Relaxed structures: P42/mnm IrO2(100) on C2/m Ta2Te3(20-1)

8 cells of IrO2(100) on 3 of Ta2Te3(20-1), with [013] along [112]; the film is strained by −0.5% and −3.6% in the plane and +2.8% along its normal. The learned potential PET-MAD placed the film on the substrate, for up to three pairs of terminations. DFT then relaxed up to 6 Å on each side of the interface, with the rest of the substrate held and the rest of the film rigid, and the same atoms of each slab alone.

The interface (48 Ir, 96 O, 24 Ta and 36 Te atoms), relaxed in r2SCAN+rVV10:
204
Lattice="1.7595 10.2702 0 -10.5572 0 0 0 0 40.96" pbc="T T F"
Te -7.037 6.801 6.721
Te -3.518 6.801 6.721
Te 0.001 6.801 6.721
Te -8.802 10.087 7.48
Te -5.283 10.087 7.48
Te -1.764 10.087 7.48
Te -8.797 3.224 7.56
Te -5.278 3.224 7.56
Te -1.759 3.224 7.56
Ta -8.8 5.849 8.668
Ta -5.281 5.849 8.668
Ta -1.762 5.849 8.668
Ta -7.04 8.402 9.017
Ta -3.521 8.402 9.017
Ta -0.002 8.402 9.017
Ta -8.806 1.071 9.387
Ta -5.287 1.071 9.387
Ta -1.767 1.071 9.387
Ta -7.04 3.633 9.701
Ta -3.521 3.633 9.701
Ta -0.002 3.633 9.701
Te -7.037 6.244 10.806
Te -3.518 6.244 10.806
Te 0.001 6.244 10.806
Te -8.803 9.655 10.922
Te -5.284 9.655 10.922
Te -1.765 9.655 10.922
Te -8.798 2.702 11.646
Te -5.279 2.702 11.646
Te -1.76 2.702 11.646
Te -8.798 7.185 14.068
Te -5.279 7.185 14.068
Te -1.759 7.185 14.068
Te -8.763 0.218 14.75
Te -1.775 0.203 14.808
Te -6.972 3.649 14.822
Te -0.055 3.638 14.847
Te -5.263 0.234 14.857
Te -3.471 3.625 14.952
Ta -7.007 6.294 16.038
Ta -0.032 6.269 15.998
Ta -3.518 6.286 16.068
Ta -8.774 8.785 16.292
Ta -5.258 8.796 16.338
Ta -1.768 8.771 16.379
Ta 0.029 1.49 16.628
Ta -7.049 1.555 16.704
Ta -3.504 1.487 16.752
Ta -8.799 4.07 16.848
Ta -5.256 4.056 17.012
Ta -1.738 4.031 17.115
Te -8.816 6.676 18.097
Te -7.044 10.079 18.139
Te -5.29 6.698 18.204
Te -1.726 6.664 18.191
Te 0.073 10.065 18.214
Te -3.555 10.122 18.314
Te 0.168 3.067 18.865
Te -7.059 3.24 18.878
Te -3.541 3.035 19.047
O -4.597 5.178 20.79
O 0.615 5.203 20.788
O -8.048 7.625 20.753
O -2.866 7.669 20.794
O -6.31 10.184 20.794
O -6.408 2.563 20.863
O -1.369 2.585 20.917
O -1.21 10.241 20.855
Ir -4.713 3.349 21.547
Ir 0.379 3.372 21.543
Ir -6.521 0.729 21.618
Ir -1.393 0.79 21.663
Ir -8.379 5.922 21.667
Ir -3.089 5.95 21.694
Ir -6.566 8.461 21.674
Ir -1.361 8.501 21.689
O -10.237 1.533 22.365
O -4.865 1.511 22.403
O -8.469 4.076 22.374
O 0.336 9.225 22.439
O -3.135 4.12 22.457
O -6.695 6.641 22.467
O -1.412 6.677 22.474
O -4.889 9.193 22.456
O -7.545 1.515 23.083
O -5.777 4.077 23.103
O -7.55 9.232 23.137
O -2.225 1.494 23.242
O -0.478 4.082 23.199
O -9.3 6.667 23.177
O -4 6.655 23.224
O -2.233 9.212 23.248
Ir -9.211 0.797 23.882
Ir -3.925 0.796 23.948
Ir -7.443 3.342 23.87
Ir -2.15 3.36 23.945
Ir -5.682 5.891 23.935
Ir -0.399 5.915 23.948
Ir 1.353 8.496 23.931
Ir -3.924 8.485 23.97
O -5.554 0.029 24.773
O -0.259 0.028 24.767
O -9.051 2.58 24.751
O -3.777 2.596 24.777
O -7.304 5.127 24.76
O -2.011 5.154 24.792
O -5.549 7.701 24.786
O -0.253 7.721 24.789
O -8.181 0.021 25.383
O -2.904 0.024 25.434
O -6.416 2.584 25.378
O -1.131 2.585 25.419
O -4.651 5.141 25.413
O 0.631 5.146 25.417
O -8.172 7.718 25.405
O -2.895 7.72 25.438
Ir -6.575 0.798 26.241
Ir -4.811 3.358 26.246
Ir 0.481 3.354 26.244
Ir -8.321 5.922 26.245
Ir -6.57 8.497 26.245
Ir -1.284 0.792 26.25
Ir -3.047 5.926 26.256
Ir -1.283 8.495 26.256
O -10.246 1.575 27.105
O -4.968 1.575 27.105
O -8.487 4.142 27.105
O -3.208 4.142 27.105
O -6.727 6.71 27.105
O -1.448 6.71 27.105
O -4.968 9.277 27.105
O 0.311 9.277 27.105
O -7.609 1.575 27.69
O -2.33 1.575 27.69
O -5.849 4.142 27.69
O -0.571 4.142 27.69
O -9.368 6.71 27.69
O -4.09 6.71 27.69
O -7.609 9.277 27.69
O -2.33 9.277 27.69
Ir -9.201 0.787 28.548
Ir -3.922 0.787 28.548
Ir -7.441 3.355 28.548
Ir -2.163 3.355 28.548
Ir -5.682 5.922 28.548
Ir -0.403 5.922 28.548
Ir -3.922 8.49 28.548
Ir 1.356 8.49 28.548
O -5.521 0.008 29.402
O -0.243 0.008 29.402
O -9.04 2.576 29.402
O -3.762 2.576 29.402
O -7.281 5.143 29.402
O -2.002 5.143 29.402
O -5.521 7.711 29.402
O -0.243 7.711 29.402
O -8.165 0.009 30.007
O -2.887 0.009 30.007
O -6.406 2.576 30.007
O -1.127 2.576 30.007
O -4.646 5.144 30.007
O 0.632 5.144 30.007
O -8.165 7.711 30.007
O -2.887 7.711 30.007
Ir -6.556 0.779 30.864
Ir -1.277 0.779 30.864
Ir -4.796 3.346 30.864
Ir 0.482 3.346 30.864
Ir -8.315 5.914 30.864
Ir -3.037 5.914 30.864
Ir -6.556 8.481 30.864
Ir -1.277 8.481 30.864
O -10.188 1.526 31.672
O -4.909 1.526 31.672
O -8.428 4.093 31.672
O -3.15 4.093 31.672
O -6.669 6.661 31.672
O -1.39 6.661 31.672
O -4.909 9.228 31.672
O 0.369 9.228 31.672
O -7.586 1.546 32.326
O -2.308 1.546 32.326
O -5.827 4.114 32.326
O -0.548 4.114 32.326
O -9.346 6.681 32.326
O -4.067 6.681 32.326
O -7.586 9.249 32.326
O -2.308 9.249 32.326
Ir -9.239 0.797 33.179
Ir -3.96 0.797 33.179
Ir -7.479 3.365 33.179
Ir -2.201 3.365 33.179
Ir -5.72 5.932 33.179
Ir -0.441 5.932 33.179
Ir -3.96 8.5 33.179
Ir 1.318 8.5 33.179
O -8.803 2.39 34.193
O -3.524 2.39 34.193
O -7.043 4.958 34.193
O -1.765 4.958 34.193
O -5.284 7.525 34.193
O -0.005 7.525 34.193
O -8.803 10.093 34.193
O -3.524 10.093 34.193

The strained slab of P42/mnm IrO2(100) alone (48 Ir and 96 O atoms), relaxed in r2SCAN+rVV10:
144
Lattice="1.7595 10.2702 0 -10.5572 0 0 0 0 26.88" pbc="T T F"
O -6.262 2.477 6.748
O -0.983 2.477 6.748
O -4.502 5.045 6.747
O 0.776 5.045 6.748
O -8.021 7.612 6.748
O -2.743 7.612 6.748
O -6.262 10.18 6.748
O -0.984 10.18 6.748
Ir -6.57 0.793 7.667
Ir -1.291 0.793 7.667
Ir -4.81 3.361 7.667
Ir 0.468 3.361 7.667
Ir -8.329 5.928 7.667
Ir -3.051 5.928 7.667
Ir -6.57 8.496 7.667
Ir -1.291 8.496 7.667
O -10.176 1.532 8.48
O -4.898 1.532 8.48
O -8.417 4.099 8.48
O -3.138 4.099 8.48
O -6.657 6.667 8.48
O -1.379 6.667 8.48
O -4.898 9.234 8.48
O 0.381 9.234 8.48
O -7.495 1.518 9.203
O -2.216 1.518 9.203
O -5.735 4.085 9.203
O -0.457 4.085 9.203
O -9.254 6.653 9.203
O -3.976 6.653 9.203
O -7.495 9.22 9.203
O -2.216 9.221 9.203
Ir -9.173 0.789 9.966
Ir -3.894 0.789 9.967
Ir -7.413 3.357 9.967
Ir -2.135 3.357 9.966
Ir -5.654 5.924 9.967
Ir -0.375 5.924 9.967
Ir -3.894 8.492 9.966
Ir 1.384 8.492 9.967
O -5.507 0.018 10.818
O -0.228 0.018 10.818
O -9.026 2.586 10.818
O -3.747 2.586 10.817
O -7.266 5.153 10.818
O -1.988 5.153 10.818
O -5.507 7.721 10.818
O -0.228 7.721 10.818
O -8.141 0.017 11.446
O -2.862 0.017 11.447
O -6.381 2.584 11.447
O -1.103 2.584 11.447
O -4.622 5.152 11.446
O 0.657 5.152 11.447
O -8.141 7.719 11.447
O -2.862 7.719 11.447
Ir -6.536 0.794 12.289
Ir -1.257 0.794 12.289
Ir -4.776 3.361 12.289
Ir 0.502 3.361 12.289
Ir -8.295 5.929 12.289
Ir -3.017 5.929 12.289
Ir -6.536 8.496 12.289
Ir -1.257 8.496 12.289
O -10.217 1.577 13.146
O -4.938 1.577 13.146
O -8.457 4.145 13.146
O -3.179 4.145 13.146
O -6.698 6.712 13.146
O -1.419 6.712 13.146
O -4.938 9.28 13.146
O 0.34 9.28 13.146
O -7.58 1.577 13.731
O -2.301 1.577 13.731
O -5.82 4.145 13.731
O -0.542 4.145 13.731
O -9.339 6.712 13.731
O -4.061 6.712 13.731
O -7.58 9.28 13.731
O -2.301 9.28 13.731
Ir -9.171 0.79 14.588
Ir -3.893 0.79 14.588
Ir -7.412 3.357 14.588
Ir -2.133 3.357 14.588
Ir -5.652 5.925 14.588
Ir -0.374 5.925 14.588
Ir -3.893 8.492 14.588
Ir 1.386 8.492 14.588
O -5.492 0.011 15.443
O -0.213 0.011 15.443
O -9.011 2.578 15.443
O -3.732 2.578 15.443
O -7.252 5.146 15.443
O -1.973 5.146 15.443
O -5.492 7.713 15.443
O -0.213 7.713 15.443
O -8.136 0.011 16.047
O -2.858 0.011 16.047
O -6.377 2.579 16.047
O -1.098 2.579 16.047
O -4.617 5.146 16.047
O 0.661 5.146 16.047
O -8.136 7.714 16.047
O -2.858 7.714 16.047
Ir -6.526 0.781 16.905
Ir -1.248 0.781 16.905
Ir -4.767 3.349 16.905
Ir 0.512 3.349 16.905
Ir -8.286 5.916 16.905
Ir -3.007 5.916 16.905
Ir -6.526 8.484 16.905
Ir -1.248 8.484 16.905
O -10.159 1.528 17.713
O -4.88 1.528 17.713
O -8.399 4.096 17.713
O -3.121 4.096 17.713
O -6.64 6.663 17.713
O -1.361 6.663 17.713
O -4.88 9.231 17.713
O 0.398 9.231 17.713
O -7.557 1.549 18.367
O -2.278 1.549 18.367
O -5.797 4.117 18.367
O -0.519 4.117 18.367
O -9.316 6.684 18.367
O -4.038 6.684 18.367
O -7.557 9.252 18.367
O -2.278 9.252 18.367
Ir -9.21 0.8 19.219
Ir -3.931 0.8 19.219
Ir -7.45 3.368 19.219
Ir -2.171 3.368 19.219
Ir -5.691 5.935 19.219
Ir -0.412 5.935 19.219
Ir -3.931 8.503 19.219
Ir 1.348 8.503 19.219
O -8.774 2.393 20.233
O -3.495 2.393 20.233
O -7.014 4.96 20.233
O -1.735 4.96 20.233
O -5.255 7.528 20.233
O 0.024 7.528 20.233
O -8.774 10.095 20.233
O -3.495 10.095 20.233
